Relaxed structures from a DFT study of the 180° domain wall on (010) in polar orthorhombic (Pca21) Hf0.944Ce0.056O2

They can include metastable forms and reference structures, such as a clean host or a free molecule. Learned potentials proposed many of the starting structures, and made any amorphous part.

The alloy with the wall at one place (Ce4Hf68O144), relaxed in r2SCAN+rVV10:
216
Lattice="5.069 5.2486 0 -5.069 5.2486 0 0.0029 -0.1574 45.6049" pbc="T T T"
O -1.356 6.833 0.011
O 1.2 8.998 0.033
O 1.218 3.732 0.076
Hf 2.475 5.262 1.148
Hf 0.014 2.483 1.208
Hf -2.517 5.314 1.153
Hf 0.073 7.696 1.225
O 4.197 5.924 2.099
O -0.786 5.862 2.208
O 1.714 7.002 2.276
O 1.621 1.697 2.367
O -3.262 4.292 2.733
O -0.935 8.531 2.731
O 1.696 4.382 2.814
O -0.788 3.261 2.881
Ce 0.034 10.372 3.798
Hf -2.546 2.69 3.901
Hf 2.492 2.725 3.918
Hf -0.023 5.042 3.883
O 1.271 6.38 4.9
O -1.244 6.616 4.867
O -1.294 1.433 4.984
O -3.742 6.464 5.014
O 1.25 3.8 5.263
O 3.763 3.927 5.312
O -1.262 4.013 5.26
O 1.31 9.007 5.272
Hf 0.01 2.443 6.298
Hf -2.5 5.362 6.29
Hf 2.537 5.364 6.272
Hf -0.001 7.664 6.25
O 1.81 1.869 7.32
O -0.716 5.917 7.264
O 4.346 5.911 7.282
O 1.808 7.119 7.271
O 1.801 4.491 7.948
O -0.727 3.292 7.97
O -3.245 4.494 7.957
O -0.707 8.53 7.962
Hf 2.551 2.761 8.947
Hf 0.022 10.291 8.944
Hf -2.538 2.73 8.956
Hf 0.002 5.049 8.954
O 1.27 6.406 9.914
O -1.269 6.625 9.941
O -1.263 1.375 9.983
O -3.801 6.415 9.964
O 1.288 3.799 10.324
O -1.255 4.014 10.321
O 3.82 4.032 10.31
O 1.275 9.019 10.302
Hf 0.025 2.435 11.292
Hf -2.531 5.372 11.309
Hf 2.526 5.357 11.301
Hf -0.04 7.689 11.286
O 1.626 7.013 12.29
O 1.736 1.852 12.359
O -0.852 6.018 12.412
O 4.181 6.098 12.501
O -0.586 3.438 12.917
O -3.317 4.501 12.91
O -0.724 8.611 12.929
O 1.877 4.535 13.011
Ce -2.357 2.551 13.952
Hf 0.112 5.14 14.001
Hf -2.417 7.908 13.983
Hf 0.101 10.34 14.021
O 1.318 3.629 15.22
O 3.838 4.072 15.217
O -3.71 6.337 15.191
O -1.194 6.674 15.179
O 1.275 8.92 15.241
O -1.173 4.136 15.266
O 1.294 6.307 15.332
O -1.148 1.305 15.385
Hf -2.582 5.083 16.439
Hf -0.028 7.881 16.442
Hf 0.009 2.674 16.482
Hf 2.532 5.05 16.468
O -1.76 3.26 17.473
O -4.294 4.444 17.487
O 0.794 4.428 17.506
O -1.766 8.496 17.464
O 0.845 1.779 18.08
O -1.692 5.922 18.055
O 3.35 5.901 18.113
O 0.823 7.043 18.091
Hf 0.047 0.068 19.13
Hf 0.039 5.326 19.123
Hf -2.481 7.638 19.134
Hf 2.576 7.624 19.105
O 1.304 3.749 20.134
O -1.228 3.954 20.117
O 3.847 3.953 20.076
O 1.312 8.991 20.109
O -1.247 1.316 20.498
O -3.774 6.378 20.501
O 1.291 6.363 20.498
O -1.234 6.573 20.474
Hf -0.003 2.708 21.46
Hf -2.518 4.972 21.468
Hf 2.57 5 21.459
Hf 0.07 7.941 21.46
O -1.713 8.507 22.365
O -1.828 3.199 22.454
O -4.315 4.438 22.493
O 0.819 4.362 22.565
O -1.745 5.799 23.131
O 0.563 1.759 23.155
O 3.194 5.8 23.221
O 0.702 7.062 23.186
Ce -2.579 7.675 24.115
Hf -0.025 0.049 24.191
Hf 0.015 5.325 24.211
Hf 2.534 7.61 24.182
O -1.296 3.923 25.15
O 1.253 8.989 25.17
O 1.196 3.817 25.268
O 3.82 3.999 25.264
O -1.292 1.331 25.563
O -3.861 6.349 25.592
O 1.269 6.402 25.569
O -1.24 6.489 25.627
Hf -2.546 4.986 26.535
Hf -0.044 2.7 26.572
Hf 2.508 5.014 26.578
Hf -0.015 7.953 26.555
O -1.851 3.235 27.542
O -1.863 8.468 27.537
O -4.371 4.45 27.553
O 0.682 4.465 27.58
O 0.674 1.846 28.266
O -1.873 5.846 28.266
O 3.237 5.87 28.252
O 0.694 7.083 28.254
Hf -0.005 0.078 29.235
Hf -0.039 5.335 29.242
Hf -2.555 7.618 29.242
Hf 2.512 7.607 29.232
O 1.245 3.766 30.234
O -1.287 3.925 30.216
O 3.792 3.937 30.166
O 1.258 9.007 30.204
O -1.302 1.297 30.613
O -3.831 6.385 30.628
O 1.239 6.375 30.612
O -1.29 6.561 30.607
Hf -0.057 2.706 31.564
Hf -2.572 4.968 31.573
Hf 2.516 4.991 31.559
Hf 0.012 7.948 31.563
O -1.775 8.504 32.467
O -1.892 3.192 32.554
O -4.376 4.44 32.595
O 0.754 4.362 32.665
O -1.815 5.79 33.247
O 0.494 1.763 33.269
O 3.127 5.793 33.328
O 0.633 7.063 33.293
Ce 2.429 2.422 34.222
Hf -0.088 0.046 34.297
Hf -0.047 5.322 34.315
Hf 2.472 7.606 34.285
O -1.357 3.919 35.254
O 1.192 8.984 35.276
O 1.136 3.813 35.375
O 3.758 3.995 35.373
O 1.148 1.094 35.695
O -1.354 1.327 35.667
O 1.208 6.396 35.672
O -1.301 6.488 35.734
Hf -2.606 4.981 36.641
Hf -0.107 2.695 36.675
Hf 2.448 5.015 36.685
Hf -0.071 7.946 36.662
O -1.902 3.234 37.653
O 3.163 3.228 37.657
O 0.634 4.451 37.695
O 0.65 9.687 37.669
O 0.621 1.829 38.355
O -1.927 5.845 38.365
O 3.174 5.868 38.357
O 0.632 7.074 38.354
Hf -0.081 0.069 39.336
Hf -0.103 5.322 39.348
Hf -2.63 7.613 39.333
Hf 2.441 7.619 39.347
O 1.176 3.729 40.348
O -1.359 3.946 40.341
O 3.717 3.949 40.322
O 1.18 8.985 40.347
O 1.169 1.099 40.708
O -1.36 1.337 40.697
O 1.173 6.353 40.704
O -1.366 6.583 40.707
Hf -0.077 2.674 41.699
Hf -2.619 4.999 41.681
Hf 2.459 4.994 41.671
Hf -0.086 7.932 41.691
O 3.252 3.296 42.735
O -1.794 3.321 42.768
O -4.332 4.385 42.763
O 0.744 4.386 42.764
O 0.655 1.816 43.349
O -1.89 5.908 43.328
O 3.196 5.912 43.293
O 0.634 7.05 43.338
Hf -0.202 5.238 44.31
Hf 4.886 5.253 44.336
Hf 2.405 2.432 44.37
Hf 2.381 7.666 44.351
O -1.332 3.967 45.527
O 3.691 3.985 45.451
O 1.186 6.133 45.54
O -1.363 1.437 45.564
O -3.872 6.164 45.576

The alloy with the wall at one place (Ce4Hf68O144), relaxed in r2SCAN+rVV10:
216
Lattice="5.069 5.2486 0 -5.069 5.2486 0 0.0029 -0.1574 45.6049" pbc="T T T"
O -1.395 6.824 0.016
O 1.161 8.992 0.037
O 1.179 3.726 0.079
Hf -0.028 2.478 1.214
Hf -2.559 5.306 1.161
Hf 2.434 5.256 1.155
Hf 0.029 7.691 1.229
O 4.157 5.916 2.103
O -0.827 5.856 2.213
O 1.673 6.998 2.279
O 1.579 1.693 2.37
O -3.309 4.289 2.741
O -0.979 8.521 2.739
O 1.65 4.379 2.822
O -0.834 3.253 2.887
Ce -0.019 10.363 3.806
Hf -2.597 2.686 3.908
Hf 2.441 2.719 3.925
Hf -0.074 5.033 3.891
O 1.216 6.376 4.904
O -1.298 6.606 4.872
O -1.349 1.423 4.985
O -3.796 6.46 5.016
O 1.195 3.795 5.271
O 3.709 3.916 5.32
O -1.317 4.003 5.267
O 1.255 9.002 5.281
Hf -0.047 2.433 6.303
Hf -2.556 5.356 6.296
Hf 2.482 5.358 6.276
Hf -0.056 7.654 6.256
O 1.763 1.868 7.317
O -0.763 5.902 7.262
O 4.305 5.893 7.272
O 1.763 7.118 7.269
O -0.787 3.279 7.981
O -3.301 4.494 7.971
O 1.746 4.49 7.96
O -0.764 8.517 7.976
Hf -2.613 2.73 8.966
Hf 2.479 2.758 8.954
Hf -0.07 5.029 8.963
Hf -0.054 10.274 8.951
O -3.874 6.422 9.949
O 1.19 6.417 9.897
O -1.343 6.595 9.922
O 3.734 6.591 9.946
O 1.212 3.812 10.331
O -1.327 3.97 10.348
O 3.747 3.991 10.337
O 1.2 9.041 10.321
Hf -0.035 2.399 11.284
Hf -2.59 5.385 11.294
Hf 2.465 5.364 11.287
Hf -0.105 7.66 11.285
O 1.682 7.103 12.188
O 1.799 1.917 12.275
O -0.787 5.917 12.316
O 4.219 5.996 12.386
O -0.592 3.342 12.99
O -3.355 4.566 12.967
O -0.733 8.539 13.016
O 1.844 4.564 13.052
Ce -2.531 2.685 13.946
Hf 2.494 2.747 14.007
Hf -0.016 5.058 14.018
Hf -0.057 10.278 14.038
O -3.819 6.434 14.973
O -1.298 6.615 14.998
O -1.243 1.289 15.097
O 1.204 6.358 15.096
O 1.247 3.776 15.387
O -1.253 4.01 15.418
O 3.755 3.954 15.397
O 1.193 9.111 15.454
Hf 0.001 2.407 16.396
Hf 2.51 5.332 16.406
Hf -2.573 5.372 16.364
Hf -0.04 7.653 16.385
O 1.798 1.873 17.366
O -0.764 5.911 17.395
O 4.324 5.897 17.412
O 1.791 7.115 17.383
O -0.738 3.27 18.077
O -3.265 4.498 18.079
O 1.783 4.479 18.081
O -0.743 8.512 18.085
Hf -2.559 2.746 19.045
Hf 2.506 2.723 19.081
Hf -0.028 5.032 19.06
Hf -0.025 10.274 19.067
O -3.834 6.401 20.019
O -1.311 1.365 20.058
O 1.229 6.407 20.059
O -1.3 6.605 20.101
O 1.235 3.762 20.418
O -1.291 4.014 20.421
O 3.773 3.994 20.433
O 1.253 9.028 20.441
Hf -0.083 2.426 21.396
Hf -2.585 5.339 21.413
Hf 2.495 5.36 21.416
Hf -0.012 7.667 21.406
O 1.586 1.749 22.397
O 4.179 5.997 22.52
O 1.697 7.083 22.466
O -0.929 6.079 22.61
O -0.77 3.341 23.043
O 1.709 4.487 23.02
O -0.627 8.668 23.03
O -3.236 4.521 23.125
Hf -2.467 2.643 24.101
Hf -5.004 5.125 24.111
Hf 0.053 5.072 24.133
Ce -2.405 7.786 24.06
O -1.243 1.413 25.294
O -1.283 4.056 25.331
O 1.311 6.32 25.295
O 1.268 8.863 25.335
O 1.225 3.656 25.352
O 3.846 4.122 25.372
O -3.825 6.295 25.444
O -1.199 6.537 25.496
Hf 2.434 5.063 26.55
Hf -0.074 2.619 26.555
Hf -2.589 5.042 26.578
Hf -0.054 7.914 26.593
O -1.808 3.248 27.59
O -4.331 4.417 27.614
O 0.72 4.434 27.601
O -1.829 8.484 27.57
O 0.761 1.792 28.212
O -1.788 5.888 28.234
O 3.328 5.914 28.157
O 0.789 7.007 28.184
Hf -0.006 0.067 29.234
Hf -0.027 5.301 29.24
Hf -2.548 7.628 29.241
Hf 2.524 7.61 29.221
O 1.238 3.739 30.249
O -1.289 3.934 30.236
O 3.783 3.951 30.18
O 1.254 8.975 30.218
O -1.311 1.3 30.594
O -3.838 6.367 30.623
O 1.232 6.35 30.599
O -1.292 6.566 30.6
Hf -0.067 2.693 31.574
Hf -2.582 4.961 31.58
Hf 2.506 4.985 31.569
Hf 0.007 7.931 31.569
O -1.775 8.499 32.48
O -1.893 3.183 32.566
O -4.377 4.426 32.606
O 0.754 4.346 32.679
O -1.816 5.785 33.246
O 0.493 1.745 33.27
O 3.127 5.79 33.328
O 0.634 7.045 33.292
Ce 2.418 2.415 34.227
Hf -0.097 0.033 34.302
Hf -0.058 5.311 34.322
Hf 2.461 7.598 34.291
O -1.371 3.912 35.262
O 1.178 8.972 35.284
O 1.121 3.801 35.384
O 3.744 3.988 35.38
O 1.134 1.083 35.7
O -1.368 1.318 35.672
O 1.194 6.386 35.678
O -1.315 6.479 35.738
Hf -2.622 4.972 36.648
Hf -0.124 2.686 36.682
Hf 2.431 5.005 36.692
Hf -0.088 7.937 36.669
O -1.92 3.225 37.66
O 3.145 3.219 37.664
O 0.617 4.442 37.703
O 0.633 9.678 37.676
O 0.601 1.818 38.361
O -1.947 5.837 38.37
O 3.154 5.86 38.363
O 0.612 7.064 38.361
Hf -0.104 0.059 39.342
Hf -2.653 7.604 39.339
Hf -0.126 5.312 39.355
Hf 2.418 7.61 39.354
O -1.385 3.937 40.348
O 3.691 3.941 40.33
O 1.15 3.719 40.355
O 1.155 8.975 40.354
O 1.143 1.089 40.714
O -1.386 1.328 40.704
O 1.147 6.344 40.71
O -1.392 6.574 40.714
Hf -0.104 2.665 41.705
Hf -2.647 4.989 41.688
Hf 2.431 4.984 41.678
Hf -0.114 7.923 41.698
O 3.224 3.287 42.743
O -1.823 3.312 42.776
O -4.362 4.375 42.771
O 0.715 4.376 42.771
O -1.924 5.899 43.335
O 3.163 5.902 43.301
O 0.6 7.039 43.344
O 0.622 1.804 43.355
Hf -0.237 5.226 44.317
Hf 4.851 5.242 44.343
Hf 2.369 2.424 44.375
Hf 2.345 7.658 44.356
O -1.37 3.958 45.537
O 3.654 3.975 45.462
O 1.147 6.127 45.547
O -1.401 1.428 45.569
O -3.91 6.158 45.582

The alloy with the wall at one place (Ce4Hf68O144), relaxed in r2SCAN+rVV10:
216
Lattice="5.069 5.2486 0 -5.069 5.2486 0 0.0029 -0.1574 45.6049" pbc="T T T"
O -1.4 6.811 0.015
O 1.154 8.984 0.031
O 1.172 3.718 0.074
Hf -0.039 2.475 1.212
Hf 2.429 5.25 1.158
Hf -2.562 5.302 1.164
Hf 0.018 7.689 1.227
O 4.147 5.918 2.109
O -0.835 5.857 2.217
O 1.666 6.998 2.278
O 1.573 1.693 2.371
O -3.316 4.287 2.74
O -0.985 8.522 2.739
O 1.644 4.378 2.822
O -0.84 3.254 2.887
Ce -0.022 10.363 3.807
Hf -2.602 2.684 3.905
Hf 2.437 2.719 3.924
Hf -0.079 5.034 3.891
O 1.213 6.377 4.903
O -1.301 6.608 4.872
O -1.352 1.425 4.985
O -3.799 6.461 5.016
O 1.193 3.796 5.271
O 3.706 3.917 5.32
O -1.319 4.004 5.267
O 1.253 9.003 5.28
Hf -0.05 2.436 6.302
Hf -2.557 5.358 6.294
Hf 2.48 5.36 6.274
Hf -0.058 7.656 6.254
O 1.763 1.872 7.315
O -0.763 5.904 7.26
O 4.304 5.895 7.27
O 1.762 7.121 7.267
O -0.786 3.282 7.98
O -3.301 4.498 7.97
O 1.746 4.495 7.958
O -0.763 8.52 7.975
Hf -0.054 10.279 8.949
Hf -2.614 2.734 8.963
Hf 2.479 2.762 8.951
Hf -0.07 5.033 8.961
O -3.874 6.427 9.945
O 1.189 6.422 9.893
O -1.343 6.6 9.919
O 3.735 6.596 9.942
O 1.212 3.818 10.328
O -1.326 3.974 10.346
O 3.747 3.995 10.334
O 1.2 9.047 10.319
Hf -0.033 2.405 11.28
Hf -2.588 5.392 11.289
Hf 2.466 5.371 11.281
Hf -0.104 7.665 11.281
O 1.686 7.111 12.183
O 1.804 1.925 12.269
O -0.783 5.922 12.31
O 4.223 6.002 12.38
O -0.587 3.348 12.987
O -3.352 4.574 12.963
O 1.848 4.572 13.048
O -0.729 8.546 13.012
Ce -2.529 2.694 13.94
Hf 2.496 2.757 14.001
Hf -0.013 5.066 14.013
Hf -0.054 10.286 14.032
O -3.817 6.445 14.965
O -1.296 6.623 14.988
O -1.24 1.296 15.088
O 1.207 6.369 15.088
O 1.25 3.789 15.384
O -1.251 4.016 15.413
O 3.758 3.961 15.392
O 1.196 9.124 15.45
Hf 0.005 2.414 16.388
Hf 2.515 5.344 16.398
Hf -2.568 5.385 16.354
Hf -0.036 7.661 16.377
O 1.813 1.891 17.351
O -0.746 5.913 17.375
O 4.34 5.901 17.396
O 1.806 7.133 17.367
O -0.729 3.277 18.076
O -3.254 4.516 18.076
O 1.793 4.498 18.081
O -0.737 8.52 18.082
Hf -2.561 2.763 19.036
Hf 2.501 2.741 19.075
Hf -0.033 5.037 19.053
Hf -0.027 10.277 19.061
O -1.312 1.358 20.026
O -3.842 6.431 19.988
O 1.229 6.433 20.032
O -1.3 6.597 20.053
O 1.233 3.804 20.422
O -1.29 3.997 20.43
O 3.774 3.974 20.444
O 1.251 9.061 20.433
Hf -0.074 2.42 21.379
Hf -2.572 5.367 21.383
Hf 2.512 5.395 21.387
Hf 0.003 7.656 21.383
O 1.706 1.851 22.29
O 4.307 5.928 22.418
O 1.823 7.163 22.378
O -0.823 6.008 22.491
O -0.701 3.303 23.105
O -3.191 4.566 23.144
O 1.748 4.566 23.057
O -0.556 8.605 23.08
Ce 2.583 2.688 24.033
Hf -2.53 2.748 24.103
Hf -0.013 5.043 24.131
Hf 0.029 10.322 24.11
O -1.252 1.39 25.11
O 1.299 6.424 25.089
O -3.82 6.357 25.213
O -1.199 6.558 25.206
O 1.24 3.846 25.54
O -1.272 3.983 25.478
O 3.856 4.044 25.494
O 1.291 9.011 25.475
Hf -0.003 2.425 26.48
Hf -2.522 5.328 26.517
Hf 2.525 5.354 26.477
Hf 0.027 7.682 26.492
O 1.718 7.058 27.548
O 1.714 1.81 27.57
O -0.809 5.981 27.582
O 4.235 6.005 27.572
O -0.744 3.34 28.119
O -3.276 4.458 28.138
O -0.743 8.589 28.098
O 1.809 4.498 28.152
Hf -2.421 2.658 29.12
Hf 2.636 2.676 29.136
Hf -5.012 5.102 29.153
Hf 0.058 5.101 29.175
O -1.289 1.394 30.335
O -1.255 6.66 30.289
O 1.266 8.817 30.346
O 1.257 3.592 30.38
O -1.267 4.099 30.407
O 3.812 4.115 30.368
O -3.83 6.273 30.434
O 1.233 6.265 30.47
Hf -0.108 2.592 31.562
Hf -2.686 4.983 31.62
Hf 2.432 5.013 31.614
Hf -0.033 7.799 31.558
O -1.744 8.471 32.524
O -1.835 3.151 32.615
O 0.739 9.542 32.682
O 0.819 4.235 32.767
O 0.631 1.581 33.143
O -1.701 5.817 33.142
O 0.743 6.915 33.218
O 3.226 5.802 33.281
Ce 2.402 2.408 34.207
Hf -0.087 -0.026 34.302
Hf -0.058 5.259 34.321
Hf 2.458 7.582 34.286
O -1.394 3.906 35.273
O 1.161 8.915 35.308
O 1.103 3.751 35.414
O 3.727 3.971 35.389
O 1.12 1.043 35.679
O -1.376 1.304 35.66
O 1.18 6.337 35.667
O -1.331 6.462 35.718
Hf -0.142 2.653 36.694
Hf -2.637 4.952 36.655
Hf 2.417 4.979 36.699
Hf -0.109 7.899 36.676
O -1.925 3.207 37.672
O 3.142 3.197 37.677
O 0.614 4.412 37.721
O 0.625 9.65 37.684
O 0.605 1.786 38.359
O -1.945 5.819 38.368
O 3.155 5.842 38.361
O 0.612 7.034 38.36
Hf -0.112 0.032 39.345
Hf -2.66 7.582 39.346
Hf -0.133 5.287 39.361
Hf 2.41 7.587 39.358
O 3.683 3.919 40.337
O 1.143 3.692 40.364
O -1.393 3.916 40.355
O 1.147 8.949 40.36
O 1.135 1.063 40.717
O -1.394 1.306 40.707
O 1.139 6.319 40.715
O -1.401 6.553 40.719
Hf -0.113 2.641 41.709
Hf -2.655 4.969 41.694
Hf 2.424 4.963 41.684
Hf -0.121 7.901 41.702
O 3.22 3.267 42.75
O -1.827 3.291 42.783
O 0.71 4.352 42.779
O 0.702 9.6 42.776
O -1.929 5.876 43.342
O 3.158 5.88 43.306
O 0.597 7.015 43.345
O 0.619 1.78 43.356
Hf -0.239 5.206 44.323
Hf 4.849 5.222 44.35
Hf 2.36 2.407 44.377
Hf 2.336 7.64 44.358
O 3.651 3.96 45.476
O -1.406 1.414 45.568
O -1.373 3.943 45.551
O -3.919 6.149 45.589
O 1.139 6.118 45.553
